Relaxed structures: Fr4Na4Te3Se

A uniaxial stress strained Fr4Na4Te3Se along [110]. Positive strain is tensile. Indices refer to the conventional cell of the ordered crystal (I4mm). On the tetragonal axes of the simpler crystal in which Se and Te aren't told apart, [110] is of the type <100>. The atoms and the rest of the lattice relaxed, so that the only stress is the imposed one.

Fr4Na4Te3Se (I4mm), relaxed in HSE06:
{"group": "I4mm", "cell": {"a": 7.485, "c": 17.248}, "sites": [["Fr", "2a", 0, 0, 0.4235], ["Fr", "2a", 0, 0, 0.925], ["Fr", "4b", 0, 0.5, 0.0792], ["Na", "8c", 0.2418, 0.2418, 0.2472], ["Se", "2a", 0, 0, 0.1569], ["Te", "2a", 0, 0, 0.6521], ["Te", "4b", 0, 0.5, 0.3476]]}

Fr4Na4Te3Se (I4mm), relaxed in r2SCAN+D3(BJ):
{"group": "I4mm", "cell": {"a": 7.412, "c": 17.071}, "sites": [["Fr", "2a", 0, 0, 0.4243], ["Fr", "2a", 0, 0, 0.9285], ["Fr", "4b", 0, 0.5, 0.0781], ["Na", "8c", 0.242, 0.242, 0.247], ["Se", "2a", 0, 0, 0.1565], ["Te", "2a", 0, 0, 0.6526], ["Te", "4b", 0, 0.5, 0.347]]}

Fr4Na4Te3Se (I4mm), relaxed in HISS:
{"group": "I4mm", "cell": {"a": 7.469, "c": 17.175}, "sites": [["Fr", "2a", 0, 0, 0.4233], ["Fr", "2a", 0, 0, 0.9266], ["Fr", "4b", 0, 0.5, 0.0791], ["Na", "8c", 0.2419, 0.2419, 0.2471], ["Se", "2a", 0, 0, 0.1564], ["Te", "2a", 0, 0, 0.6513], ["Te", "4b", 0, 0.5, 0.3479]]}

Fr4Na4Te3Se (I4mm), +1% uniaxial strain along [110], relaxed in HSE06:
{"group": "Fmm2", "cell": {"a": 10.583, "b": 10.691, "c": 17.143}, "sites": [["Fr", "4a", 0, 0, 0.426], ["Fr", "4a", 0, 0, 0.9225], ["Fr", "8b", 0.25, 0.25, 0.0797], ["Na", "8c", 0, 0.242, 0.7471], ["Na", "8d", 0.242, 0, 0.7473], ["Se", "4a", 0, 0, 0.6571], ["Te", "4a", 0, 0, 0.1517], ["Te", "8b", 0.25, 0.25, 0.3473]]}

Fr4Na4Te3Se (I4mm), +1% uniaxial strain along [110], relaxed in PBEsol:
{"group": "Fmm2", "cell": {"a": 10.417, "b": 10.531, "c": 16.934}, "sites": [["Fr", "4a", 0, 0, 0.4268], ["Fr", "4a", 0, 0, 0.9237], ["Fr", "8b", 0.25, 0.25, 0.0788], ["Na", "8c", 0, 0.242, 0.747], ["Na", "8d", 0.242, 0, 0.7473], ["Se", "4a", 0, 0, 0.6545], ["Te", "4a", 0, 0, 0.1508], ["Te", "8b", 0.25, 0.25, 0.349]]}

Fr4Na4Te3Se (I4mm), +1% uniaxial strain along [110], relaxed in r2SCAN:
{"group": "Fmm2", "cell": {"a": 10.585, "b": 10.69, "c": 17.133}, "sites": [["Fr", "4a", 0, 0, 0.4271], ["Fr", "4a", 0, 0, 0.9231], ["Fr", "8b", 0.25, 0.25, 0.0791], ["Na", "8c", 0, 0.242, 0.747], ["Na", "8d", 0.2419, 0, 0.7472], ["Se", "4a", 0, 0, 0.6577], ["Te", "4a", 0, 0, 0.1529], ["Te", "8b", 0.25, 0.25, 0.3464]]}

Fr4Na4Te3Se (I4mm), +1% uniaxial strain along [110], relaxed in r2SCAN+D3(BJ):
{"group": "Fmm2", "cell": {"a": 10.487, "b": 10.588, "c": 16.984}, "sites": [["Fr", "4a", 0, 0, 0.4275], ["Fr", "4a", 0, 0, 0.9237], ["Fr", "8b", 0.25, 0.25, 0.0787], ["Na", "8c", 0, 0.2419, 0.7469], ["Na", "8d", 0.2418, 0, 0.7472], ["Se", "4a", 0, 0, 0.657], ["Te", "4a", 0, 0, 0.1531], ["Te", "8b", 0.25, 0.25, 0.3467]]}

Fr4Na4Te3Se (I4mm), +1% uniaxial strain along [110], relaxed in HISS:
{"group": "Fmm2", "cell": {"a": 10.565, "b": 10.668, "c": 17.076}, "sites": [["Fr", "4a", 0, 0, 0.426], ["Fr", "4a", 0, 0, 0.9225], ["Fr", "8b", 0.25, 0.25, 0.0796], ["Na", "8c", 0, 0.2419, 0.7471], ["Na", "8d", 0.2419, 0, 0.7472], ["Se", "4a", 0, 0, 0.6569], ["Te", "4a", 0, 0, 0.1515], ["Te", "8b", 0.25, 0.25, 0.3477]]}

Fr4Na4Te3Se (I4mm), +2% uniaxial strain along [110], relaxed in HSE06:
{"group": "Fmm2", "cell": {"a": 10.585, "b": 10.797, "c": 17.05}, "sites": [["Fr", "4a", 0, 0, 0.4255], ["Fr", "4a", 0, 0, 0.9218], ["Fr", "8b", 0.25, 0.25, 0.0801], ["Na", "8c", 0, 0.242, 0.7471], ["Na", "8d", 0.2419, 0, 0.7473], ["Se", "4a", 0, 0, 0.6575], ["Te", "4a", 0, 0, 0.152], ["Te", "8b", 0.25, 0.25, 0.347]]}

Fr4Na4Te3Se (I4mm), +2% uniaxial strain along [110], relaxed in PBEsol:
{"group": "Fmm2", "cell": {"a": 10.408, "b": 10.635, "c": 16.852}, "sites": [["Fr", "4a", 0, 0, 0.4265], ["Fr", "4a", 0, 0, 0.9233], ["Fr", "8b", 0.25, 0.25, 0.0791], ["Na", "8c", 0, 0.242, 0.7469], ["Na", "8d", 0.2419, 0, 0.7474], ["Se", "4a", 0, 0, 0.6549], ["Te", "4a", 0, 0, 0.151], ["Te", "8b", 0.25, 0.25, 0.3488]]}

Fr4Na4Te3Se (I4mm), +2% uniaxial strain along [110], relaxed in r2SCAN:
{"group": "Fmm2", "cell": {"a": 10.583, "b": 10.796, "c": 17.046}, "sites": [["Fr", "4a", 0, 0, 0.4266], ["Fr", "4a", 0, 0, 0.9225], ["Fr", "8b", 0.25, 0.25, 0.0795], ["Na", "8c", 0, 0.242, 0.7469], ["Na", "8d", 0.2418, 0, 0.7473], ["Se", "4a", 0, 0, 0.6581], ["Te", "4a", 0, 0, 0.1531], ["Te", "8b", 0.25, 0.25, 0.3461]]}

Fr4Na4Te3Se (I4mm), +2% uniaxial strain along [110], relaxed in r2SCAN+D3(BJ):
{"group": "Fmm2", "cell": {"a": 10.485, "b": 10.693, "c": 16.904}, "sites": [["Fr", "4a", 0, 0, 0.427], ["Fr", "4a", 0, 0, 0.9231], ["Fr", "8b", 0.25, 0.25, 0.0791], ["Na", "8c", 0, 0.2419, 0.7468], ["Na", "8d", 0.2418, 0, 0.7473], ["Se", "4a", 0, 0, 0.6573], ["Te", "4a", 0, 0, 0.1533], ["Te", "8b", 0.25, 0.25, 0.3465]]}

Fr4Na4Te3Se (I4mm), +2% uniaxial strain along [110], relaxed in HISS:
{"group": "Fmm2", "cell": {"a": 10.567, "b": 10.774, "c": 16.986}, "sites": [["Fr", "4a", 0, 0, 0.4255], ["Fr", "4a", 0, 0, 0.9219], ["Fr", "8b", 0.25, 0.25, 0.0801], ["Na", "8c", 0, 0.2419, 0.7471], ["Na", "8d", 0.2419, 0, 0.7472], ["Se", "4a", 0, 0, 0.6573], ["Te", "4a", 0, 0, 0.1518], ["Te", "8b", 0.25, 0.25, 0.3474]]}

Fr4Na4Te3Se (I4mm), +3% uniaxial strain along [110], relaxed in HSE06:
{"group": "Fmm2", "cell": {"a": 10.606, "b": 10.903, "c": 16.948}, "sites": [["Fr", "4a", 0, 0, 0.425], ["Fr", "4a", 0, 0, 0.9208], ["Fr", "8b", 0.25, 0.25, 0.0809], ["Na", "8c", 0, 0.242, 0.7471], ["Na", "8d", 0.242, 0, 0.7473], ["Se", "4a", 0, 0, 0.6581], ["Te", "4a", 0, 0, 0.1523], ["Te", "8b", 0.25, 0.25, 0.3467]]}

Fr4Na4Te3Se (I4mm), +3% uniaxial strain along [110], relaxed in PBEsol:
{"group": "Fmm2", "cell": {"a": 10.431, "b": 10.739, "c": 16.746}, "sites": [["Fr", "4a", 0, 0, 0.4259], ["Fr", "4a", 0, 0, 0.9221], ["Fr", "8b", 0.25, 0.25, 0.08], ["Na", "8c", 0, 0.2421, 0.7468], ["Na", "8d", 0.2419, 0, 0.7474], ["Se", "4a", 0, 0, 0.6553], ["Te", "4a", 0, 0, 0.1512], ["Te", "8b", 0.25, 0.25, 0.3485]]}

Fr4Na4Te3Se (I4mm), +3% uniaxial strain along [110], relaxed in r2SCAN:
{"group": "Fmm2", "cell": {"a": 10.593, "b": 10.902, "c": 16.954}, "sites": [["Fr", "4a", 0, 0, 0.426], ["Fr", "4a", 0, 0, 0.9216], ["Fr", "8b", 0.25, 0.25, 0.0801], ["Na", "8c", 0, 0.2419, 0.7469], ["Na", "8d", 0.2419, 0, 0.7473], ["Se", "4a", 0, 0, 0.6585], ["Te", "4a", 0, 0, 0.1534], ["Te", "8b", 0.25, 0.25, 0.3459]]}

Fr4Na4Te3Se (I4mm), +3% uniaxial strain along [110], relaxed in r2SCAN+D3(BJ):
{"group": "Fmm2", "cell": {"a": 10.473, "b": 10.797, "c": 16.83}, "sites": [["Fr", "4a", 0, 0, 0.4267], ["Fr", "4a", 0, 0, 0.9226], ["Fr", "8b", 0.25, 0.25, 0.0794], ["Na", "8c", 0, 0.2418, 0.7467], ["Na", "8d", 0.2417, 0, 0.7474], ["Se", "4a", 0, 0, 0.6576], ["Te", "4a", 0, 0, 0.1534], ["Te", "8b", 0.25, 0.25, 0.3463]]}

Fr4Na4Te3Se (I4mm), +3% uniaxial strain along [110], relaxed in HISS:
{"group": "Fmm2", "cell": {"a": 10.57, "b": 10.879, "c": 16.896}, "sites": [["Fr", "4a", 0, 0, 0.4252], ["Fr", "4a", 0, 0, 0.9212], ["Fr", "8b", 0.25, 0.25, 0.0805], ["Na", "8c", 0, 0.2419, 0.7471], ["Na", "8d", 0.2419, 0, 0.7472], ["Se", "4a", 0, 0, 0.6577], ["Te", "4a", 0, 0, 0.152], ["Te", "8b", 0.25, 0.25, 0.3472]]}

Fr4Na4Te3Se (I4mm), +3% uniaxial strain along [110], other dimensions held, relaxed in HSE06:
{"group": "Fmm2", "cell": {"a": 10.585, "b": 10.903, "c": 17.24}, "sites": [["Fr", "4a", 0, 0, 0.4244], ["Fr", "4a", 0, 0, 0.9209], ["Fr", "8b", 0.25, 0.25, 0.0808], ["Na", "8c", 0, 0.242, 0.7472], ["Na", "8d", 0.2419, 0, 0.7474], ["Se", "4a", 0, 0, 0.6586], ["Te", "4a", 0, 0, 0.152], ["Te", "8b", 0.25, 0.25, 0.3467]]}

Fr4Na4Te3Se (I4mm), +3% uniaxial strain along [110], other dimensions held, relaxed in PBEsol:
{"group": "Fmm2", "cell": {"a": 10.426, "b": 10.739, "c": 17.015}, "sites": [["Fr", "4a", 0, 0, 0.4258], ["Fr", "4a", 0, 0, 0.9226], ["Fr", "8b", 0.25, 0.25, 0.0796], ["Na", "8c", 0, 0.2421, 0.747], ["Na", "8d", 0.2419, 0, 0.7474], ["Se", "4a", 0, 0, 0.6557], ["Te", "4a", 0, 0, 0.1509], ["Te", "8b", 0.25, 0.25, 0.3485]]}

Fr4Na4Te3Se (I4mm), +3% uniaxial strain along [110], other dimensions held, relaxed in r2SCAN:
{"group": "Fmm2", "cell": {"a": 10.584, "b": 10.902, "c": 17.225}, "sites": [["Fr", "4a", 0, 0, 0.4255], ["Fr", "4a", 0, 0, 0.9219], ["Fr", "8b", 0.25, 0.25, 0.08], ["Na", "8c", 0, 0.2419, 0.747], ["Na", "8d", 0.2419, 0, 0.7473], ["Se", "4a", 0, 0, 0.6589], ["Te", "4a", 0, 0, 0.1531], ["Te", "8b", 0.25, 0.25, 0.346]]}

Fr4Na4Te3Se (I4mm), +3% uniaxial strain along [110], other dimensions held, relaxed in r2SCAN+D3(BJ):
{"group": "Fmm2", "cell": {"a": 10.483, "b": 10.797, "c": 17.063}, "sites": [["Fr", "4a", 0, 0, 0.4263], ["Fr", "4a", 0, 0, 0.9231], ["Fr", "8b", 0.25, 0.25, 0.0792], ["Na", "8c", 0, 0.2417, 0.747], ["Na", "8d", 0.2418, 0, 0.7473], ["Se", "4a", 0, 0, 0.6578], ["Te", "4a", 0, 0, 0.1532], ["Te", "8b", 0.25, 0.25, 0.3464]]}

Fr4Na4Te3Se (I4mm), +3% uniaxial strain along [110], other dimensions held, relaxed in HISS:
{"group": "Fmm2", "cell": {"a": 10.562, "b": 10.879, "c": 17.172}, "sites": [["Fr", "4a", 0, 0, 0.4247], ["Fr", "4a", 0, 0, 0.9217], ["Fr", "8b", 0.25, 0.25, 0.0803], ["Na", "8c", 0, 0.2418, 0.7472], ["Na", "8d", 0.2419, 0, 0.7472], ["Se", "4a", 0, 0, 0.658], ["Te", "4a", 0, 0, 0.1517], ["Te", "8b", 0.25, 0.25, 0.3473]]}
